Relaxed structures from a DFT study of amorphous Ru70Ta30

They can include metastable forms and reference structures, such as a clean host or a free molecule. Learned potentials proposed many of the starting structures, and made any amorphous part.

A host's cell (Ru70Ta30), relaxed in r2SCAN with forces of up to 0.23 eV/Å left:
100
Lattice="11.5309 -0.0027 -0.241 -0.001 11.5663 0.2588 -0.2352 0.2482 11.3906" pbc="T T T"
Ta 1.37 5.029 0.181
Ru 6.34 1.15 0.445
Ru 1.954 0.371 0.61
Ru 10.435 4.444 0.639
Ru 3.046 2.676 0.699
Ru 4.203 5.161 0.741
Ru 3.717 9.611 0.988
Ta 5.291 7.698 1.228
Ru 11.483 7.093 1.418
Ru 8.433 11.353 1.386
Ru 11.116 0.112 1.459
Ta 9.072 6.641 1.614
Ta 1.08 9.501 1.565
Ta 7.863 2.855 1.692
Ru 6.687 5.346 1.667
Ru 5.227 3.088 1.946
Ru 4.133 0.631 1.959
Ru 2.596 6.991 2.014
Ru 7.592 8.684 2.042
Ru 10.479 2.455 2.278
Ru 10.217 9.292 2.456
Ta 6.004 10.52 2.49
Ta 1.541 2.25 2.72
Ru 3.07 4.401 2.929
Ru 0.335 4.802 2.922
Ru 8.998 4.577 3.192
Ru 6.45 1.198 3.433
Ru 9.194 0.171 3.463
Ta 3.507 8.986 3.549
Ru 2.051 11.262 3.525
Ta 4.76 6.174 3.562
Ru 7.486 6.618 3.861
Ru 1.005 8.38 4.042
Ru 4.048 2.188 4.078
Ru 6.421 4.011 4.052
Ta 10.258 6.985 4.434
Ru 5.896 8.561 4.352
Ru 8.533 9.065 4.369
Ru 0.052 1.262 4.61
Ta 1.745 6.01 4.613
Ta 11.1 10.281 4.719
Ru 4.541 11.138 4.749
Ta 8.271 2.276 4.787
Ta 10.82 3.747 4.766
Ru 1.803 3.514 5.27
Ta 4.21 4.239 5.621
Ru 2.436 0.865 5.678
Ru 3.462 7.469 5.795
Ta 7.437 10.87 5.794
Ru 8.633 5.485 5.851
Ru 5.955 6.067 5.931
Ru 2.297 9.937 5.896
Ru 9.927 0.691 6.172
Ta 5.297 1.426 6.258
Ru 7.478 8.069 6.525
Ru 6.808 3.621 6.735
Ta 0.599 7.999 6.732
Ru 9.812 9.407 6.725
Ta 4.897 9.526 6.803
Ru -0.133 5.247 6.949
Ru 0.535 2.12 7.063
Ru 9.406 3.306 7.054
Ru 7.683 1.171 7.392
Ru 3.123 2.626 7.485
Ta 2.608 5.68 7.577
Ru 9.834 7.031 7.604
Ta 0.69 11.052 7.789
Ru 5.086 7.294 8.06
Ru 3.32 11.431 8.159
Ru 5.045 4.68 8.251
Ru 2.431 8.6 8.343
Ta 7.604 5.973 8.365
Ru 9.501 11.004 8.651
Ru 5.834 11.055 8.669
Ta 7.611 9.18 8.757
Ta 10.489 1.877 8.866
Ru 1.01 3.897 8.896
Ru 5.378 2.003 9.001
Ru 0.653 6.527 9.107
Ru 11.236 9.094 9.115
Ta 7.739 3.114 9.227
Ru 10.194 4.7 9.338
Ru 1.731 1.48 9.491
Ru 7.819 0.457 9.895
Ta 3.35 3.772 9.883
Ru 3.269 6.56 9.92
Ta 4.453 9.088 9.911
Ru 1.883 10.428 10.217
Ta 10.023 7.09 10.301
Ru 5.692 6.331 10.407
Ta 4.033 0.508 10.567
Ru 11.165 11.434 10.622
Ru 8.016 5.089 10.896
Ru 5.77 3.803 10.96
Ru 7.483 7.825 10.979
Ru 1.54 8.035 11.015
Ru 9.181 2.26 11.208
Ta 9.31 9.782 11.313
Ru 6.329 10.313 11.279
Ru 0.171 2.698 11.364

A host's cell (Ru70Ta30), relaxed in r2SCAN with forces of up to 0.26 eV/Å left:
100
Lattice="11.5488 0.2423 -0.2556 0.2432 11.6924 0.1733 -0.2446 0.166 11.2728" pbc="T T T"
Ru 10.264 3.725 0.208
Ta 3.998 10.582 0.283
Ru 5.807 0.863 0.364
Ru 8.391 0.349 0.536
Ta 9.675 6.46 0.528
Ta 0.794 7.494 0.895
Ru 4.94 8.087 0.888
Ta 9.937 9.705 0.912
Ru 11.068 0.915 1.104
Ru 1.28 2.621 1.073
Ru 7.678 4.804 1.116
Ru 7.673 7.9 1.459
Ru 2.252 11.692 1.735
Ru 3.339 4.215 1.869
Ru 3.042 6.743 1.868
Ru 6.137 10.182 1.984
Ru 8.698 2.49 2.136
Ta 5.842 2.834 2.054
Ru 0.643 5.094 2.054
Ta 5.597 5.875 2.305
Ru 4.273 0.341 2.578
Ru 9.684 4.914 2.715
Ru 10.364 7.683 2.683
Ru 0.679 9.68 2.679
Ru 7.074 0.505 2.855
Ta 11.255 2.901 3.045
Ta 3.499 9.377 2.973
Ru 9.868 11.775 3.157
Ta 2.918 2.352 3.402
Ta 8.425 9.554 3.437
Ru 5.978 8.102 3.534
Ta 1.249 7.345 3.749
Ru 7.372 4.279 3.837
Ru 8.238 6.723 3.936
Ru 4.702 4.341 4.157
Ta 1.271 11.614 4.17
Ru 3.783 6.836 4.348
Ru 2.058 4.598 4.353
Ru 5.423 1.855 4.469
Ru 11.172 5.633 4.639
Ta 8.134 1.975 4.724
Ru 10.892 9.957 4.761
Ta 5.828 10.717 4.866
Ru 3.381 0.459 5.28
Ru 2.427 9.264 5.339
Ru 10.519 0.863 5.397
Ru 1.23 2.13 5.45
Ru 10.014 7.811 5.351
Ru 6.173 6.194 5.461
Ru 8.433 11.086 5.494
Ru 4.878 8.499 5.83
Ru 7.463 8.545 5.777
Ta 10.433 3.522 5.874
Ru 1.597 6.742 6.149
Ru 6.159 3.559 6.207
Ru 8.356 4.892 6.29
Ru 3.62 3.059 6.381
Ta 3.821 5.65 6.721
Ru 1.481 11.248 6.732
Ru 5.99 0.803 6.814
Ru 1.173 4.204 7.061
Ru 10.922 6.394 7.213
Ru 4.154 10.566 7.232
Ru 0.584 8.812 7.298
Ru 9.548 9.449 7.319
Ta 8.889 0.662 7.436
Ta 8.455 6.975 7.705
Ru 3.202 8.193 7.763
Ru -0.001 1.694 7.904
Ru 5.955 7.569 7.886
Ta 6.931 10.15 7.949
Ta 2.585 1.462 8.024
Ru 7.926 2.907 7.968
Ru 10.174 4.19 8.316
Ta 6.162 5.019 8.359
Ru 11.34 11.267 8.411
Ru 5.279 2.593 8.613
Ta 1.585 6.432 8.786
Ru 3.271 4.112 8.899
Ta 2.194 10.23 9.089
Ru 6.965 0.726 9.36
Ta 10.944 8.617 9.414
Ru 4.674 11.862 9.467
Ru 4.841 9.111 9.587
Ru 8.339 5.236 9.727
Ru 4.137 6.491 9.7
Ta 0.812 3.45 9.774
Ru 9.267 10.788 9.82
Ru 8.341 8.322 9.895
Ru 11.056 6.044 9.984
Ta 9.984 1.683 10.07
Ru 1.102 0.837 10.323
Ta 7.359 2.966 10.705
Ta 6.421 6.792 10.716
Ru 2.5 8.257 10.663
Ru 5.027 4.239 10.947
Ta 6.759 10.144 10.948
Ta 3.32 2.33 11.095
Ru 2.114 5.36 11.066
Ru 0.405 10.248 11.301

A host's cell (Ru70Ta30), relaxed in r2SCAN with forces of up to 0.23 eV/Å left:
100
Lattice="11.4885 -0.093 -0.0139 -0.0929 11.4645 -0.0417 -0.0135 -0.0416 11.5976" pbc="T T T"
Ta 7.334 3.568 0.121
Ru 10.904 0.378 0.211
Ru 1.642 10.294 0.221
Ru 3.801 8.98 0.339
Ru 9.893 2.956 0.584
Ru -0.012 5.084 0.634
Ta 8.084 8.534 0.59
Ru 10.437 7.296 0.752
Ru 1.664 7.452 0.767
Ta 4.354 0.175 0.921
Ta 7.897 0.593 1.019
Ru 0.871 2.73 1.186
Ru 5.095 4.9 1.261
Ta 2.389 5.023 1.727
Ru 5.841 2.23 1.923
Ru 3.287 2.606 1.935
Ru 5.776 9.278 1.875
Ru 9.215 10.318 1.992
Ru 1.88 0.401 2.229
Ta 9.083 5.433 2.157
Ru 4.235 7.167 2.171
Ru 0.215 9.514 2.288
Ru 6.861 7 2.497
Ru 8.364 2.742 2.585
Ta 10.751 1.093 2.726
Ta 2.884 9.563 2.788
Ru 10.952 3.766 2.967
Ta 0.548 7.079 3.071
Ru 5.881 11.252 3.137
Ru 9.472 7.942 3.155
Ru 6.673 4.593 3.305
Ru 1.376 2.341 3.853
Ta 4.331 4.054 3.954
Ta 8.281 0.517 4.068
Ta 3.914 1.091 4.057
Ru 1.672 4.84 4.225
Ru 2.991 7.011 4.212
Ta 7.467 9.037 4.289
Ru 10.346 10.247 4.358
Ru 6.397 2.289 4.467
Ru 10.53 5.645 4.58
Ru 8.082 6.212 4.759
Ta 1.214 11.388 4.788
Ta 8.955 3.454 4.911
Ta 5.417 6.985 5.099
Ru 1.304 8.839 5.082
Ru 3.929 9.839 5.067
Ru 10.219 1.085 5.734
Ta 10.299 8.033 5.659
Ru 11.416 3.497 5.777
Ta 5.874 11.372 5.846
Ru 2.442 2.866 6.053
Ru 3.584 5.224 6.187
Ru 1.01 6.266 6.236
Ru 8.36 10.425 6.296
Ru 4.962 2.646 6.495
Ru 3.298 0.55 6.649
Ta 6.718 4.549 6.552
Ru 3.327 7.819 6.623
Ru 7.715 1.576 6.762
Ru 5.858 9.035 6.905
Ru 11.273 10.366 6.901
Ta 7.822 7.414 7.034
Ru 9.919 5.511 7.129
Ru 0.689 1.493 7.363
Ru 2.284 9.991 7.433
Ta 9.415 3.095 7.874
Ru 5.443 6.44 7.924
Ta 0.401 8.082 8.048
Ta 0.859 4.41 8.096
Ru 9.763 0.34 8.308
Ru 9.49 9.126 8.31
Ta 5.138 0.915 8.471
Ta 4.054 4.119 8.478
Ru 2.609 6.337 8.516
Ru 7.174 10.885 8.582
Ru 7.846 5.473 8.833
Ru 2.649 1.985 8.898
Ru 6.817 2.875 8.876
Ta 4.554 8.643 9.173
Ru 7.2 8.263 9.402
Ru 0.86 11.087 9.416
Ru 9.728 7.017 9.59
Ru 2.059 8.714 9.845
Ta -0.029 2.121 9.92
Ru 10.208 4.403 9.912
Ru 3.516 11.039 9.941
Ru 8.693 1.719 10.231
Ru 0.603 6.504 10.242
Ru 5.763 4.97 10.256
Ru 1.79 4.147 10.491
Ru 8.7 10.487 10.592
Ru 6.154 1.122 10.815
Ta 3.534 6.226 10.893
Ta 10.926 9.221 10.886
Ru 5.996 9.998 10.962
Ta 4.293 2.952 11.092
Ru 2.1 1.25 11.265
Ru 8.106 5.969 11.398
Ru 5.842 7.278 11.476

A host's cell (Ru70Ta30), relaxed in r2SCAN with forces of up to 0.23 eV/Å left:
100
Lattice="11.7576 -0.0769 0.1308 -0.0776 11.8191 0.1253 0.1297 0.1195 10.9667" pbc="T T T"
Ru 9.765 7.471 0.431
Ru 7.562 3.039 0.539
Ru 0.782 7.512 0.534
Ta 2.364 9.588 0.784
Ta 8.599 9.721 0.813
Ru 11.175 1.42 0.873
Ru 11.627 4.177 1.003
Ru 3.737 4.492 1.118
Ru 3.525 7.293 1.172
Ru 5.343 10.55 1.248
Ru 3.478 0.177 1.481
Ru 7.286 0.577 1.689
Ta 1.763 2.492 1.69
Ta 6.129 4.823 1.653
Ru 8.806 5.264 1.772
Ta 6.319 7.796 1.751
Ru 4.978 2.303 2.057
Ru 0.822 11.557 2.14
Ru 1.765 5.508 2.189
Ta 9.602 2.84 2.298
Ru 9.775 11.37 2.432
Ta 11.077 6.276 2.476
Ta 11.249 9.212 2.461
Ru 7.153 10.039 2.978
Ru 8.792 7.812 3.103
Ru 4.332 9.068 3.065
Ru 1.802 7.878 3.194
Ru 7.26 2.693 3.338
Ru 0.07 3.801 3.536
Ru 4.288 6.261 3.482
Ru 2.977 3.82 3.656
Ru 7.147 6.011 3.701
Ta 5.465 0.384 3.76
Ru 2.888 1.156 3.769
Ta 2.198 10.326 3.861
Ta 11.679 1.173 3.96
Ru 8.31 0.407 4.135
Ru 5.412 4.061 4.393
Ru 9.716 5.415 4.374
Ru 11.04 7.883 4.712
Ta 1.225 5.811 4.806
Ta 6.325 8.449 4.803
Ru 9.014 9.686 4.796
Ru 9.485 2.458 4.896
Ru 11.467 10.617 4.993
Ru 1.638 2.868 5.674
Ru 4.033 10.194 5.75
Ta 4.149 2.224 5.845
Ta 7.843 4.327 5.819
Ta 3.465 7.721 5.75
Ru 6.752 10.858 5.78
Ru 3.398 5.058 5.909
Ru 5.73 6.271 5.852
Ru 8.544 7.221 5.94
Ru 6.717 1.821 6.012
Ru 10.973 3.964 6.11
Ru 1.257 8.902 6.117
Ru 1.994 11.805 6.082
Ru 11.555 1.319 6.53
Ta 9.314 11.767 6.601
Ta 11.067 6.553 6.941
Ru 10.366 9.141 6.942
Ru 5.59 4.076 7.163
Ru 1.735 6.3 7.639
Ta 7.74 9.302 7.568
Ru 5.261 8.571 7.675
Ru 9.614 2.398 7.811
Ta 0.183 10.984 7.84
Ta 5.133 11.243 7.791
Ta 0.519 4.004 7.988
Ru 9.243 5.013 7.975
Ta 6.952 6.339 8.137
Ru 7.581 0.568 8.214
Ta 2.406 1.216 8.155
Ru 3.115 3.761 8.165
Ru 5.018 1.858 8.319
Ru 4.28 6.137 8.255
Ru 2.645 10.187 8.305
Ta 7.425 3.199 8.767
Ru 9.421 7.497 8.792
Ta 0.218 8.432 9.133
Ru 11.213 1.124 9.228
Ru 9.425 10.476 9.228
Ru 2.879 7.896 9.495
Ru 11.303 5.855 9.747
Ru 5.23 4.173 9.793
Ru 6.802 10.719 10.02
Ru 1.152 2.911 10.077
Ru 7.338 8.253 10.109
Ru 4.04 11.532 10.058
Ta 10.003 3.627 10.225
Ta 2.24 5.456 10.255
Ru 8.134 5.727 10.417
Ru 4.896 9.052 10.384
Ru 1.702 0.345 10.461
Ta 9.026 0.846 10.599
Ru 5.477 6.499 10.607
Ta 5.983 1.342 10.691
Ru 3.603 2.382 10.673
Ru 11.545 10.354 11.011
